Relaxed structures: P6/mmm HfB2(10-11) on R-3c Ga2O3(0001)

5 cells of HfB2(10-11) on 3 of Ga2O3(0001), with [10-1-2] along [10-10]; the film is strained by −2.1% and −4.5% in the plane and +0.7% along its normal. The learned potential PET-MAD placed the film on the substrate, for up to three pairs of terminations. DFT then relaxed up to 6 Å on each side of the interface, with the rest of the substrate held and the rest of the film rigid, and the same atoms of each slab alone.

The interface (60 B, 48 Ga, 30 Hf and 72 O atoms), relaxed in r2SCAN+rVV10:
210
Lattice="0 8.6351 0 -7.4782 -4.3175 0 0 0 43.2" pbc="T T F"
Ga -2.493 -1.439 6.845
Ga -4.986 2.878 6.845
Ga 0 2.878 6.845
O -5.712 -1.377 6.978
O -3.431 0.06 6.979
O -5.817 1.317 6.98
O -0.831 1.317 6.98
O -3.219 2.94 6.978
O -5.924 4.377 6.979
O -0.939 4.377 6.979
O -3.324 5.635 6.98
O -0.726 7.258 6.978
Ga -4.987 -2.879 7.868
Ga -2.494 1.438 7.868
Ga -0.001 5.756 7.868
Ga -4.986 0 8.222
Ga -0.001 0 8.222
Ga -2.493 4.318 8.222
O -6.526 -2.884 9.219
O -4.22 -1.541 9.218
O -6.703 0.106 9.218
O -1.718 0.107 9.218
O -4.033 1.434 9.219
O -6.713 2.776 9.218
O -1.727 2.776 9.218
O -4.21 4.424 9.218
O -1.54 5.751 9.219
Ga -2.494 -1.439 10.075
Ga -4.986 2.879 10.075
Ga -0.001 2.879 10.075
Ga -4.986 -2.878 10.638
Ga -2.493 1.44 10.638
Ga 0 5.757 10.638
O -5.966 -1.439 11.469
O -3.249 -0.129 11.469
O -5.742 1.568 11.469
O -0.756 1.568 11.469
O -3.473 2.878 11.469
O -5.742 4.188 11.469
O -0.756 4.188 11.469
O -3.249 5.886 11.469
O -0.98 7.196 11.469
Ga -4.986 0 12.293
Ga 0 0 12.293
Ga -2.493 4.318 12.293
Ga -2.493 -1.439 12.881
Ga -4.986 2.878 12.881
Ga 0 2.878 12.881
O -6.722 -3.008 13.706
O -4.229 -1.31 13.706
O -6.498 0 13.706
O -1.513 0 13.706
O -4.229 1.31 13.706
O -6.722 3.008 13.706
O -1.736 3.008 13.706
O -4.005 4.318 13.706
O -1.736 5.628 13.706
Ga -4.986 -2.878 14.53
Ga -2.493 1.439 14.53
Ga 0 5.757 14.53
Ga -4.986 0 15.118
Ga 0 0 15.118
Ga -2.493 4.318 15.118
O -5.742 -1.568 15.943
O -3.249 0.129 15.943
O -5.966 1.439 15.943
O -0.98 1.439 15.943
O -3.249 2.749 15.943
O -5.742 4.447 15.943
O -0.756 4.447 15.943
O -3.473 5.757 15.943
O -0.756 7.067 15.943
Ga -2.493 -1.439 16.767
Ga -4.986 2.878 16.767
Ga 0 2.878 16.767
Ga -4.986 -2.878 17.355
Ga -2.493 1.439 17.355
Ga 0 5.757 17.355
O -4.238 1.567 18.149
O -6.731 -2.746 18.158
O -4.003 -1.447 18.173
O -6.721 -0.132 18.168
O -1.726 -0.134 18.174
O -6.513 2.888 18.199
O -1.517 2.877 18.19
O -4.238 4.189 18.167
O -1.736 5.878 18.17
Ga -4.98 0 18.968
Ga -0.002 0.023 19.003
Ga -2.507 4.314 18.979
Ga -5.022 2.876 19.587
Ga -0.002 2.885 19.591
Ga -2.466 7.176 19.581
O -5.768 -1.37 20.416
O -3.449 -0.008 20.355
O -5.739 1.281 20.395
O -0.764 1.298 20.408
O -3.301 2.989 20.396
O -0.946 4.325 20.442
O -5.94 4.366 20.424
O -3.232 5.606 20.4
O -0.772 7.289 20.48
Ga -2.516 1.413 21.25
Ga -4.955 5.742 21.336
Ga -7.419 1.429 21.416
Ga -4.993 -0.044 21.736
Ga -2.484 4.306 21.741
Ga -0.005 0.001 21.802
O -4.228 -1.565 22.485
O -1.853 2.717 22.518
O -6.58 2.823 22.492
O -6.626 0.103 22.684
O -1.733 0.123 22.686
O -3.999 1.281 22.689
O -4.132 4.544 22.722
O -1.467 5.606 22.792
O -6.704 -2.998 22.929
Ga -2.522 7.123 23.119
Ga -4.88 2.902 23.195
Ga -0.131 2.948 23.203
Hf -2.572 1.148 24.596
B -2.58 -1.341 25.149
B -4.091 2.93 25.141
B -1.044 2.947 25.125
Hf -1.074 5.437 25.126
Hf -7.015 -3.203 25.235
B -5.545 -1.35 25.191
B -7.063 2.937 25.154
Hf -4.08 5.421 25.163
Hf -5.587 1.084 25.382
B -2.567 3.516 25.618
B -7.028 -0.782 25.749
B -4.06 -0.737 25.683
B -5.586 3.545 25.717
B -1.066 7.893 25.656
B -7.066 0.344 27.149
B -4.044 0.349 27.123
B -1.086 0.356 27.097
B -5.561 4.666 27.124
B -2.57 4.652 27.069
Hf -7.067 2.782 27.542
Hf -4.054 2.765 27.483
Hf -1.079 2.762 27.478
Hf -2.56 7.087 27.486
Hf -5.549 -1.537 27.552
B -7.056 -3.425 27.825
B -5.553 0.891 27.842
B -2.562 0.885 27.84
B -4.056 5.206 27.797
B -1.081 5.202 27.816
B -7.061 -2.341 29.295
B -5.554 1.978 29.299
B -2.566 1.977 29.293
B -4.056 6.292 29.293
B -1.08 6.293 29.296
Hf -2.567 4.41 29.633
Hf -7.059 0.103 29.66
Hf -4.055 0.101 29.657
Hf -1.073 0.096 29.652
Hf -5.554 4.422 29.652
B -5.556 -1.796 30.012
B -7.052 2.522 30.012
B -4.06 2.522 30.012
B -1.069 2.522 30.012
B -2.565 6.84 30.012
B -5.556 -0.702 31.449
B -2.564 -0.702 31.449
B -7.051 3.616 31.449
B -4.06 3.616 31.449
B -1.069 3.616 31.449
Hf -7.053 -2.599 31.802
Hf -5.558 1.719 31.802
Hf -2.566 1.719 31.802
Hf -4.062 6.036 31.802
Hf -1.071 6.036 31.802
B -7.052 -0.169 32.156
B -4.06 -0.169 32.156
B -1.069 -0.169 32.156
B -5.556 4.149 32.156
B -2.565 4.149 32.156
B -7.051 0.92 33.615
B -4.06 0.92 33.615
B -1.068 0.92 33.615
B -5.555 5.237 33.615
B -2.564 5.237 33.615
Hf -5.557 -0.96 33.926
Hf -2.565 -0.96 33.926
Hf -7.052 3.358 33.926
Hf -4.061 3.358 33.926
Hf -1.07 3.358 33.926
B -7.052 -2.837 34.301
B -5.556 1.48 34.301
B -2.565 1.48 34.301
B -4.061 5.798 34.301
B -1.069 5.798 34.301
B -7.052 -1.714 35.834
B -4.06 -1.714 35.834
B -5.556 2.604 35.834
B -2.565 2.604 35.834
B -1.069 6.921 35.834
Hf -7.054 0.708 36.079
Hf -4.062 0.708 36.079
Hf -1.071 0.708 36.079
Hf -5.558 5.026 36.079
Hf -2.567 5.026 36.079
B -5.555 -1.108 36.352
B -2.564 -1.108 36.352
B -7.051 3.21 36.352
B -4.06 3.21 36.352
B -1.069 3.21 36.352

The strained slab of P6/mmm HfB2(10-11) alone (60 B and 30 Hf atoms), relaxed in r2SCAN+rVV10:
90
Lattice="0 8.6351 0 -7.4782 -4.3175 0 0 0 25.6" pbc="T T F"
B -5.596 -1.415 7.154
B -2.605 -1.415 7.154
B -7.091 2.903 7.154
B -4.1 2.903 7.154
B -1.109 2.903 7.154
Hf -7.089 -3.21 7.397
Hf -5.593 1.108 7.397
Hf -2.602 1.108 7.397
Hf -4.098 5.425 7.397
Hf -1.106 5.425 7.397
B -7.09 -0.8 7.688
B -4.099 -0.8 7.688
B -5.594 3.518 7.688
B -2.603 3.518 7.688
B -1.107 7.835 7.688
B -7.092 0.328 9.186
B -4.101 0.328 9.186
B -1.11 0.328 9.186
B -5.596 4.646 9.186
B -2.605 4.646 9.186
Hf -5.591 -1.553 9.584
Hf -7.086 2.764 9.584
Hf -4.095 2.764 9.584
Hf -1.104 2.764 9.584
Hf -2.6 7.082 9.584
B -7.088 -3.438 9.898
B -5.592 0.88 9.898
B -2.601 0.88 9.898
B -4.097 5.197 9.898
B -1.105 5.197 9.898
B -7.089 -2.345 11.371
B -4.098 -2.345 11.371
B -5.594 1.973 11.371
B -2.603 1.973 11.371
B -1.107 6.29 11.371
Hf -7.089 0.094 11.718
Hf -4.098 0.094 11.718
Hf -1.106 0.094 11.718
Hf -5.593 4.412 11.718
Hf -2.602 4.412 11.718
B -5.591 -1.799 12.083
B -7.087 2.519 12.083
B -4.096 2.519 12.083
B -1.105 2.519 12.083
B -2.6 6.836 12.083
B -5.591 -0.705 13.52
B -2.6 -0.705 13.52
B -7.087 3.613 13.52
B -4.096 3.613 13.52
B -1.104 3.613 13.52
Hf -7.089 -2.602 13.873
Hf -5.593 1.716 13.873
Hf -2.602 1.716 13.873
Hf -4.098 6.033 13.873
Hf -1.106 6.033 13.873
B -7.087 -0.172 14.227
B -4.096 -0.172 14.227
B -1.105 -0.172 14.227
B -5.592 4.145 14.227
B -2.6 4.145 14.227
B -7.086 0.917 15.686
B -4.095 0.917 15.686
B -1.104 0.917 15.686
B -5.591 5.234 15.686
B -2.6 5.234 15.686
Hf -5.592 -0.963 15.997
Hf -2.601 -0.963 15.997
Hf -7.088 3.354 15.997
Hf -4.097 3.354 15.997
Hf -1.105 3.354 15.997
B -7.087 -2.841 16.372
B -5.592 1.477 16.372
B -2.6 1.477 16.372
B -4.096 5.794 16.372
B -1.105 5.795 16.372
B -7.087 -1.717 17.905
B -4.096 -1.717 17.905
B -5.591 2.601 17.905
B -2.6 2.601 17.905
B -1.105 6.918 17.905
Hf -7.089 0.705 18.15
Hf -4.098 0.705 18.15
Hf -1.107 0.705 18.15
Hf -5.594 5.023 18.15
Hf -2.602 5.023 18.15
B -5.591 -1.111 18.423
B -2.6 -1.111 18.423
B -7.087 3.207 18.423
B -4.095 3.207 18.423
B -1.104 3.207 18.423
